Relaxed crystal structures

Nb16NiRu8B16 (P1), no spin, relaxed in r2SCAN:
{"group": "P1", "cell": {"a": 8.475, "b": 8.534, "c": 6.768, "alpha": 90.99, "beta": 89.21, "gamma": 91.02}, "sites": [["Nb", "1a", 0.2399, 0.068, 0.99], ["Nb", "1a", 0.7358, 0.5705, -0.024], ["Nb", "1a", 0.7641, 0.9246, -0.0175], ["Nb", "1a", 0.262, 0.4274, 0.9768], ["Nb", "1a", 0.9321, 0.2399, -0.0218], ["Nb", "1a", 0.4306, 0.7393, -0.0202], ["Nb", "1a", 0.0728, 0.7601, -0.0197], ["Nb", "1a", 0.5833, 0.253, 0.99], ["Nb", "1a", 0.2636, 0.0594, 0.4898], ["Nb", "1a", 0.7626, 0.5711, 0.4804], ["Nb", "1a", 0.7453, 0.9233, 0.4869], ["Nb", "1a", 0.2018, 0.4613, 0.4584], ["Nb", "1a", 0.9275, 0.2579, 0.4798], ["Nb", "1a", 0.4289, 0.754, 0.4813], ["Nb", "1a", 0.0723, 0.7496, 0.4789], ["Nb", "1a", 0.5957, 0.2327, 0.4891], ["Ru", "1a", 0.0005, -0.0004, 0.2615], ["Ru", "1a", 0.0047, 0.0042, 0.7028], ["Ru", "1a", 0.5092, 0.5073, 0.2529], ["Ru", "1a", 0.4912, 0.497, 0.6842], ["Ru", "1a", 0.509, 0.9922, 0.2093], ["Ru", "1a", 0.5072, -0.0138, 0.7649], ["Ru", "1a", -0.0074, 0.5062, 0.188], ["Ru", "1a", 0.0002, 0.5009, 0.7593], ["Ni", "1a", 0.3622, 0.2548, 0.2538], ["B", "1a", 0.3542, 0.3038, 0.5646], ["B", "1a", 0.3854, 0.2085, 0.7664], ["B", "1a", 0.1246, 0.2515, 0.2252], ["B", "1a", 0.1536, 0.2489, 0.721], ["B", "1a", 0.8627, 0.7499, 0.2294], ["B", "1a", 0.8634, 0.7471, 0.7325], ["B", "1a", 0.6444, 0.751, 0.2322], ["B", "1a", 0.6424, 0.7445, 0.7317], ["B", "1a", 0.2547, 0.8618, 0.2295], ["B", "1a", 0.2549, 0.8582, 0.7349], ["B", "1a", 0.2492, 0.6484, 0.2188], ["B", "1a", 0.2479, 0.6418, 0.7314], ["B", "1a", 0.7567, 0.3602, 0.2306], ["B", "1a", 0.7577, 0.3588, 0.7375], ["B", "1a", 0.7579, 0.1339, 0.2288], ["B", "1a", 0.7591, 0.134, 0.736]]}

Nb16FeRu8B16 (P1), no spin, relaxed in r2SCAN:
{"group": "P1", "cell": {"a": 8.546, "b": 8.466, "c": 6.762, "alpha": 89.98, "beta": 89.74, "gamma": 91.22}, "sites": [["Nb", "1a", 0.2399, 0.068, 0.99], ["Nb", "1a", 0.7324, 0.566, -0.0114], ["Nb", "1a", 0.7581, 0.919, -0.0082], ["Nb", "1a", 0.2526, 0.4263, 0.9931], ["Nb", "1a", 0.9276, 0.2364, -0.009], ["Nb", "1a", 0.4258, 0.7361, -0.0086], ["Nb", "1a", 0.0692, 0.7584, -0.0111], ["Nb", "1a", 0.5762, 0.2502, 0.9907], ["Nb", "1a", 0.2573, 0.072, 0.4924], ["Nb", "1a", 0.7586, 0.567, 0.4911], ["Nb", "1a", 0.744, 0.9173, 0.4926], ["Nb", "1a", 0.1975, 0.4519, 0.4821], ["Nb", "1a", 0.9288, 0.252, 0.4912], ["Nb", "1a", 0.4243, 0.7559, 0.4898], ["Nb", "1a", 0.0688, 0.7449, 0.4918], ["Nb", "1a", 0.6068, 0.2206, 0.4946], ["Ru", "1a", -0.0026, -0.0049, 0.2704], ["Ru", "1a", -0.0003, -0.0033, 0.7148], ["Ru", "1a", 0.5017, 0.5026, 0.2786], ["Ru", "1a", 0.4888, 0.4923, 0.7068], ["Ru", "1a", 0.5058, 0.9861, 0.2163], ["Ru", "1a", 0.5017, -0.0073, 0.7727], ["Ru", "1a", -0.0107, 0.5021, 0.2044], ["Ru", "1a", -0.0068, 0.4993, 0.7739], ["Fe", "1a", 0.3641, 0.2469, 0.2359], ["B", "1a", 0.3946, 0.3221, 0.5032], ["B", "1a", 0.3607, 0.2473, 0.7406], ["B", "1a", 0.1258, 0.2444, 0.2365], ["B", "1a", 0.1348, 0.2454, 0.7448], ["B", "1a", 0.8604, 0.7443, 0.2385], ["B", "1a", 0.8582, 0.7441, 0.743], ["B", "1a", 0.6402, 0.7425, 0.2415], ["B", "1a", 0.6349, 0.7421, 0.741], ["B", "1a", 0.2495, 0.8605, 0.2394], ["B", "1a", 0.251, 0.8594, 0.7394], ["B", "1a", 0.2434, 0.6437, 0.2357], ["B", "1a", 0.2452, 0.6401, 0.7431], ["B", "1a", 0.7554, 0.3547, 0.2381], ["B", "1a", 0.7567, 0.3541, 0.7459], ["B", "1a", 0.7564, 0.1285, 0.2337], ["B", "1a", 0.7586, 0.1279, 0.7497]]}

Nb2RuB2 (P4/mnc), relaxed in revTPSS:
{"group": "P4/mnc", "cell": {"a": 5.89, "c": 6.757}, "sites": [["Nb", "8h", 0.1671, 0.3124, 0], ["Ru", "4e", 0, 0, 0.2792], ["B", "8g", 0.1122, 0.6122, 0.25]]}

Nb16CoRu8B16 (P1), no spin, relaxed in r2SCAN:
{"group": "P1", "cell": {"a": 8.534, "b": 8.461, "c": 6.771, "alpha": 90.01, "beta": 89.77, "gamma": 91.21}, "sites": [["Nb", "1a", 0.2399, 0.068, 0.99], ["Nb", "1a", 0.7323, 0.5666, -0.0108], ["Nb", "1a", 0.7582, 0.9198, -0.0075], ["Nb", "1a", 0.2523, 0.4276, 0.9926], ["Nb", "1a", 0.9275, 0.2372, -0.0081], ["Nb", "1a", 0.4257, 0.7363, -0.0075], ["Nb", "1a", 0.0689, 0.7594, -0.0091], ["Nb", "1a", 0.576, 0.2508, 0.9911], ["Nb", "1a", 0.2575, 0.0711, 0.4962], ["Nb", "1a", 0.7586, 0.5676, 0.4923], ["Nb", "1a", 0.7439, 0.9179, 0.4949], ["Nb", "1a", 0.1979, 0.4534, 0.4843], ["Nb", "1a", 0.9282, 0.2531, 0.4916], ["Nb", "1a", 0.4243, 0.7565, 0.4918], ["Nb", "1a", 0.0684, 0.7452, 0.492], ["Nb", "1a", 0.6052, 0.22, 0.494], ["Ru", "1a", -0.0026, -0.0036, 0.2712], ["Ru", "1a", -0.0004, -0.0022, 0.7158], ["Ru", "1a", 0.5017, 0.503, 0.2808], ["Ru", "1a", 0.4895, 0.4928, 0.7077], ["Ru", "1a", 0.5055, 0.9873, 0.2174], ["Ru", "1a", 0.5011, -0.0069, 0.7759], ["Ru", "1a", -0.0106, 0.5023, 0.2051], ["Ru", "1a", -0.0067, 0.4995, 0.7758], ["Co", "1a", 0.362, 0.2479, 0.2391], ["B", "1a", 0.3937, 0.3229, 0.5052], ["B", "1a", 0.3611, 0.2474, 0.7421], ["B", "1a", 0.125, 0.2454, 0.2375], ["B", "1a", 0.1345, 0.2457, 0.7452], ["B", "1a", 0.8599, 0.7451, 0.2399], ["B", "1a", 0.8582, 0.7446, 0.7444], ["B", "1a", 0.6397, 0.7435, 0.2425], ["B", "1a", 0.6351, 0.7427, 0.7423], ["B", "1a", 0.2496, 0.8616, 0.2408], ["B", "1a", 0.2506, 0.8596, 0.7413], ["B", "1a", 0.2433, 0.6442, 0.2367], ["B", "1a", 0.2449, 0.641, 0.7444], ["B", "1a", 0.7539, 0.3557, 0.2391], ["B", "1a", 0.7553, 0.3548, 0.7461], ["B", "1a", 0.7556, 0.129, 0.2341], ["B", "1a", 0.7577, 0.1285, 0.7503]]}
